Relaxed structures from a DFT study of adsorbed atomic S on the (111) surface of Ni (Fm-3m); unreconstructed, with the A step (close-packed, with a square microfacet), on the vicinal (557) surface with terraces 12.0 Å wide, one S per 7.3 Å of step

They can include metastable forms, forms that only their symmetry keeps from distorting, and reference structures, such as a clean host or a free molecule. Many lattices were held, and may come from another functional.

A slab (84 Ni and 1 S atoms, net moment 54.7 μB), relaxed in PBEsol with the first 42 atoms held:
85
Lattice="7.3442 0 0 3.6721 12.179 0 0 0 23.4" pbc="T T F"
Ni 3.06 8.304 5.503
Ni 5.508 8.304 5.503
Ni 7.956 8.304 5.503
Ni 4.284 10.395 5.851
Ni 6.732 10.395 5.851
Ni 9.18 10.395 5.851
Ni 1.836 0.308 6.199
Ni 4.284 0.308 6.199
Ni 6.732 0.308 6.199
Ni 3.06 2.399 6.546
Ni 5.508 2.399 6.546
Ni 7.956 2.399 6.546
Ni 1.836 4.49 6.894
Ni 4.284 4.49 6.894
Ni 6.732 4.49 6.894
Ni 3.06 6.582 7.242
Ni 5.508 6.582 7.242
Ni 7.956 6.582 7.242
Ni 4.284 8.673 7.59
Ni 6.732 8.673 7.59
Ni 9.18 8.673 7.59
Ni 5.508 10.764 7.938
Ni 7.956 10.764 7.938
Ni 10.404 10.764 7.938
Ni 0.612 0.677 8.286
Ni 3.06 0.677 8.286
Ni 5.508 0.677 8.286
Ni 1.836 2.768 8.634
Ni 4.284 2.768 8.634
Ni 6.732 2.768 8.634
Ni 3.06 4.859 8.982
Ni 5.508 4.859 8.982
Ni 7.956 4.859 8.982
Ni 4.284 6.951 9.33
Ni 6.732 6.951 9.33
Ni 9.18 6.951 9.33
Ni 3.06 9.042 9.678
Ni 5.508 9.042 9.678
Ni 7.956 9.042 9.678
Ni 4.284 11.133 10.026
Ni 6.732 11.133 10.026
Ni 9.18 11.133 10.026
Ni 1.836 1.048 10.363
Ni 4.284 1.049 10.363
Ni 6.732 1.049 10.363
Ni 3.06 3.137 10.713
Ni 5.508 3.135 10.713
Ni 7.956 3.137 10.713
Ni 1.836 5.237 11.078
Ni 4.285 5.235 11.078
Ni 6.731 5.235 11.078
Ni 3.054 7.316 11.432
Ni 5.508 7.319 11.427
Ni 7.962 7.316 11.432
Ni 4.28 9.411 11.772
Ni 6.737 9.411 11.772
Ni 9.18 9.409 11.763
Ni 5.508 11.5 12.103
Ni 7.956 11.496 12.108
Ni 10.405 11.496 12.108
Ni 0.611 1.41 12.439
Ni 3.061 1.41 12.439
Ni 5.508 1.405 12.44
Ni 1.836 3.518 12.783
Ni 4.285 3.519 12.782
Ni 6.731 3.519 12.782
Ni 3.065 5.596 13.198
Ni 5.508 5.607 13.207
Ni 7.951 5.596 13.198
Ni 9.18 7.634 13.549
Ni 4.301 7.687 13.482
Ni 6.715 7.687 13.482
Ni 5.508 9.795 13.82
Ni 3.102 9.8 13.895
Ni 7.915 9.8 13.895
Ni 4.291 11.888 14.165
Ni 6.725 11.888 14.165
Ni 9.18 11.895 14.167
Ni 1.836 1.766 14.501
Ni 4.282 1.765 14.5
Ni 6.734 1.765 14.5
Ni 3.06 3.796 14.791
Ni 5.508 3.798 14.787
Ni 7.956 3.796 14.791
S 9.18 8.844 15.282

A slab (84 Ni and 1 S atoms, net moment 54.8 μB), relaxed in PBEsol with the first 42 atoms held:
85
Lattice="7.3442 0 0 3.6721 12.179 0 0 0 23.4" pbc="T T F"
Ni 3.06 8.304 5.503
Ni 5.508 8.304 5.503
Ni 7.956 8.304 5.503
Ni 4.284 10.395 5.851
Ni 6.732 10.395 5.851
Ni 9.18 10.395 5.851
Ni 1.836 0.308 6.199
Ni 4.284 0.308 6.199
Ni 6.732 0.308 6.199
Ni 3.06 2.399 6.546
Ni 5.508 2.399 6.546
Ni 7.956 2.399 6.546
Ni 1.836 4.49 6.894
Ni 4.284 4.49 6.894
Ni 6.732 4.49 6.894
Ni 3.06 6.582 7.242
Ni 5.508 6.582 7.242
Ni 7.956 6.582 7.242
Ni 4.284 8.673 7.59
Ni 6.732 8.673 7.59
Ni 9.18 8.673 7.59
Ni 5.508 10.764 7.938
Ni 7.956 10.764 7.938
Ni 10.404 10.764 7.938
Ni 0.612 0.677 8.286
Ni 3.06 0.677 8.286
Ni 5.508 0.677 8.286
Ni 1.836 2.768 8.634
Ni 4.284 2.768 8.634
Ni 6.732 2.768 8.634
Ni 3.06 4.859 8.982
Ni 5.508 4.859 8.982
Ni 7.956 4.859 8.982
Ni 4.284 6.951 9.33
Ni 6.732 6.951 9.33
Ni 9.18 6.951 9.33
Ni 3.06 9.042 9.678
Ni 5.508 9.042 9.678
Ni 7.956 9.042 9.678
Ni 4.284 11.133 10.026
Ni 6.732 11.133 10.026
Ni 9.18 11.133 10.026
Ni 1.836 1.047 10.369
Ni 4.285 1.045 10.368
Ni 6.732 1.045 10.368
Ni 3.063 3.136 10.71
Ni 5.508 3.136 10.712
Ni 7.953 3.136 10.71
Ni 1.836 5.235 11.065
Ni 4.285 5.233 11.07
Ni 6.732 5.233 11.07
Ni 3.056 7.319 11.432
Ni 5.508 7.315 11.423
Ni 7.961 7.319 11.432
Ni 4.283 9.415 11.765
Ni 6.733 9.415 11.765
Ni 9.18 9.391 11.787
Ni 5.508 11.51 12.108
Ni 7.958 11.503 12.109
Ni 10.402 11.503 12.109
Ni 0.61 1.418 12.449
Ni 3.062 1.418 12.449
Ni 5.508 1.416 12.452
Ni 1.836 3.503 12.758
Ni 4.286 3.52 12.785
Ni 6.731 3.52 12.785
Ni 3.107 5.632 13.177
Ni 5.508 5.622 13.187
Ni 7.91 5.632 13.177
Ni 4.302 7.736 13.487
Ni 6.714 7.736 13.487
Ni 9.18 7.687 13.6
Ni 3.061 9.799 13.833
Ni 5.508 9.809 13.828
Ni 7.956 9.799 13.833
Ni 4.283 11.89 14.171
Ni 6.733 11.89 14.171
Ni 9.18 11.875 14.172
Ni 1.836 1.782 14.508
Ni 4.282 1.779 14.507
Ni 6.735 1.779 14.507
Ni 5.508 3.811 14.787
Ni 3.069 3.852 14.823
Ni 7.947 3.852 14.823
S 1.836 5.693 14.959

A slab (84 Ni and 1 S atoms, net moment 55 μB), relaxed in PBEsol with the first 42 atoms held:
85
Lattice="7.3442 0 0 3.6721 12.179 0 0 0 23.4" pbc="T T F"
Ni 3.06 8.304 5.503
Ni 5.508 8.304 5.503
Ni 7.956 8.304 5.503
Ni 4.284 10.395 5.851
Ni 6.732 10.395 5.851
Ni 9.18 10.395 5.851
Ni 1.836 0.308 6.199
Ni 4.284 0.308 6.199
Ni 6.732 0.308 6.199
Ni 3.06 2.399 6.546
Ni 5.508 2.399 6.546
Ni 7.956 2.399 6.546
Ni 1.836 4.49 6.894
Ni 4.284 4.49 6.894
Ni 6.732 4.49 6.894
Ni 3.06 6.582 7.242
Ni 5.508 6.582 7.242
Ni 7.956 6.582 7.242
Ni 4.284 8.673 7.59
Ni 6.732 8.673 7.59
Ni 9.18 8.673 7.59
Ni 5.508 10.764 7.938
Ni 7.956 10.764 7.938
Ni 10.404 10.764 7.938
Ni 0.612 0.677 8.286
Ni 3.06 0.677 8.286
Ni 5.508 0.677 8.286
Ni 1.836 2.768 8.634
Ni 4.284 2.768 8.634
Ni 6.732 2.768 8.634
Ni 3.06 4.859 8.982
Ni 5.508 4.859 8.982
Ni 7.956 4.859 8.982
Ni 4.284 6.951 9.33
Ni 6.732 6.951 9.33
Ni 9.18 6.951 9.33
Ni 3.06 9.042 9.678
Ni 5.508 9.042 9.678
Ni 7.956 9.042 9.678
Ni 4.284 11.133 10.026
Ni 6.732 11.133 10.026
Ni 9.18 11.133 10.026
Ni 1.835 1.046 10.371
Ni 4.285 1.046 10.371
Ni 6.732 1.043 10.355
Ni 3.06 3.135 10.719
Ni 5.51 3.133 10.716
Ni 7.954 3.133 10.716
Ni 1.835 5.234 11.078
Ni 4.285 5.234 11.078
Ni 6.732 5.233 11.081
Ni 3.06 7.324 11.41
Ni 5.508 7.313 11.425
Ni 7.956 7.313 11.425
Ni 4.284 9.407 11.761
Ni 6.732 9.405 11.763
Ni 9.18 9.407 11.761
Ni 5.509 11.501 12.106
Ni 7.956 11.501 12.106
Ni 10.404 11.504 12.104
Ni 0.616 1.414 12.451
Ni 3.06 1.416 12.458
Ni 5.504 1.414 12.451
Ni 1.838 3.522 12.785
Ni 4.282 3.522 12.785
Ni 6.732 3.523 12.791
Ni 3.06 5.635 13.176
Ni 5.505 5.613 13.213
Ni 7.959 5.613 13.213
Ni 4.283 7.696 13.483
Ni 6.732 7.691 13.486
Ni 9.181 7.696 13.483
Ni 3.06 9.775 13.819
Ni 5.507 9.77 13.818
Ni 7.957 9.77 13.818
Ni 4.28 11.85 14.157
Ni 6.732 11.831 14.161
Ni 9.184 11.85 14.157
Ni 6.732 1.747 14.489
Ni 1.804 1.731 14.564
Ni 4.316 1.731 14.564
Ni 5.532 3.812 14.797
Ni 7.933 3.812 14.797
Ni 3.06 3.907 14.79
S 3.06 2.322 16.174

A slab (84 Ni and 1 S atoms, net moment 55 μB), relaxed in PBEsol with the first 42 atoms held:
85
Lattice="7.3442 0 0 3.6721 12.179 0 0 0 23.4" pbc="T T F"
Ni 3.06 8.304 5.503
Ni 5.508 8.304 5.503
Ni 7.956 8.304 5.503
Ni 4.284 10.395 5.851
Ni 6.732 10.395 5.851
Ni 9.18 10.395 5.851
Ni 1.836 0.308 6.199
Ni 4.284 0.308 6.199
Ni 6.732 0.308 6.199
Ni 3.06 2.399 6.546
Ni 5.508 2.399 6.546
Ni 7.956 2.399 6.546
Ni 1.836 4.49 6.894
Ni 4.284 4.49 6.894
Ni 6.732 4.49 6.894
Ni 3.06 6.582 7.242
Ni 5.508 6.582 7.242
Ni 7.956 6.582 7.242
Ni 4.284 8.673 7.59
Ni 6.732 8.673 7.59
Ni 9.18 8.673 7.59
Ni 5.508 10.764 7.938
Ni 7.956 10.764 7.938
Ni 10.404 10.764 7.938
Ni 0.612 0.677 8.286
Ni 3.06 0.677 8.286
Ni 5.508 0.677 8.286
Ni 1.836 2.768 8.634
Ni 4.284 2.768 8.634
Ni 6.732 2.768 8.634
Ni 3.06 4.859 8.982
Ni 5.508 4.859 8.982
Ni 7.956 4.859 8.982
Ni 4.284 6.951 9.33
Ni 6.732 6.951 9.33
Ni 9.18 6.951 9.33
Ni 3.06 9.042 9.678
Ni 5.508 9.042 9.678
Ni 7.956 9.042 9.678
Ni 4.284 11.133 10.026
Ni 6.732 11.133 10.026
Ni 9.18 11.133 10.026
Ni 1.836 1.046 10.372
Ni 4.285 1.047 10.368
Ni 6.731 1.047 10.368
Ni 3.062 3.135 10.717
Ni 5.508 3.134 10.702
Ni 7.954 3.135 10.717
Ni 1.836 5.235 11.079
Ni 4.284 5.234 11.081
Ni 6.732 5.234 11.081
Ni 3.06 7.317 11.421
Ni 5.508 7.314 11.426
Ni 7.956 7.317 11.421
Ni 4.284 9.409 11.765
Ni 6.732 9.409 11.765
Ni 9.18 9.408 11.764
Ni 5.508 11.503 12.106
Ni 7.955 11.504 12.107
Ni 10.405 11.504 12.107
Ni 5.508 1.419 12.445
Ni 0.622 1.418 12.457
Ni 3.051 1.418 12.457
Ni 1.836 3.529 12.779
Ni 4.283 3.528 12.784
Ni 6.733 3.528 12.784
Ni 3.058 5.622 13.2
Ni 5.508 5.617 13.212
Ni 7.958 5.622 13.2
Ni 4.284 7.699 13.485
Ni 6.732 7.699 13.485
Ni 9.18 7.7 13.484
Ni 3.059 9.78 13.823
Ni 5.508 9.777 13.822
Ni 7.958 9.78 13.823
Ni 4.281 11.853 14.163
Ni 6.735 11.853 14.163
Ni 9.18 11.857 14.163
Ni 4.3 1.754 14.494
Ni 6.716 1.754 14.494
Ni 1.836 1.711 14.581
Ni 5.508 3.809 14.785
Ni 3.111 3.855 14.83
Ni 7.905 3.855 14.83
S 1.836 3.016 16.275

A slab (84 Ni and 1 S atoms, net moment 54.7 μB), relaxed in PBEsol with the first 42 atoms held:
85
Lattice="7.3442 0 0 3.6721 12.179 0 0 0 23.4" pbc="T T F"
Ni 3.06 8.304 5.503
Ni 5.508 8.304 5.503
Ni 7.956 8.304 5.503
Ni 4.284 10.395 5.851
Ni 6.732 10.395 5.851
Ni 9.18 10.395 5.851
Ni 1.836 0.308 6.199
Ni 4.284 0.308 6.199
Ni 6.732 0.308 6.199
Ni 3.06 2.399 6.546
Ni 5.508 2.399 6.546
Ni 7.956 2.399 6.546
Ni 1.836 4.49 6.894
Ni 4.284 4.49 6.894
Ni 6.732 4.49 6.894
Ni 3.06 6.582 7.242
Ni 5.508 6.582 7.242
Ni 7.956 6.582 7.242
Ni 4.284 8.673 7.59
Ni 6.732 8.673 7.59
Ni 9.18 8.673 7.59
Ni 5.508 10.764 7.938
Ni 7.956 10.764 7.938
Ni 10.404 10.764 7.938
Ni 0.612 0.677 8.286
Ni 3.06 0.677 8.286
Ni 5.508 0.677 8.286
Ni 1.836 2.768 8.634
Ni 4.284 2.768 8.634
Ni 6.732 2.768 8.634
Ni 3.06 4.859 8.982
Ni 5.508 4.859 8.982
Ni 7.956 4.859 8.982
Ni 4.284 6.951 9.33
Ni 6.732 6.951 9.33
Ni 9.18 6.951 9.33
Ni 3.06 9.042 9.678
Ni 5.508 9.042 9.678
Ni 7.956 9.042 9.678
Ni 4.284 11.133 10.026
Ni 6.732 11.133 10.026
Ni 9.18 11.133 10.026
Ni 1.834 1.048 10.367
Ni 4.284 1.045 10.362
Ni 6.734 1.048 10.367
Ni 3.06 3.136 10.709
Ni 5.508 3.136 10.709
Ni 7.956 3.143 10.703
Ni 1.836 5.235 11.076
Ni 4.284 5.237 11.077
Ni 6.732 5.235 11.076
Ni 3.061 7.317 11.426
Ni 5.508 7.317 11.426
Ni 7.956 7.317 11.42
Ni 4.284 9.41 11.773
Ni 6.729 9.41 11.771
Ni 9.183 9.41 11.771
Ni 5.504 11.497 12.11
Ni 7.956 11.499 12.105
Ni 10.409 11.497 12.11
Ni 0.612 1.406 12.439
Ni 3.059 1.408 12.437
Ni 5.509 1.408 12.437
Ni 1.835 3.524 12.774
Ni 4.284 3.526 12.774
Ni 6.733 3.524 12.774
Ni 3.058 5.613 13.204
Ni 5.511 5.613 13.204
Ni 7.956 5.614 13.202
Ni 4.284 7.668 13.489
Ni 6.74 7.684 13.48
Ni 9.173 7.684 13.48
Ni 7.956 9.777 13.811
Ni 3.016 9.749 13.883
Ni 5.553 9.749 13.883
Ni 4.284 11.911 14.228
Ni 6.751 11.89 14.167
Ni 9.162 11.89 14.167
Ni 1.84 1.786 14.491
Ni 4.284 1.778 14.492
Ni 6.729 1.786 14.491
Ni 3.062 3.813 14.78
Ni 5.506 3.813 14.78
Ni 7.956 3.817 14.779
S 4.284 10.221 15.497
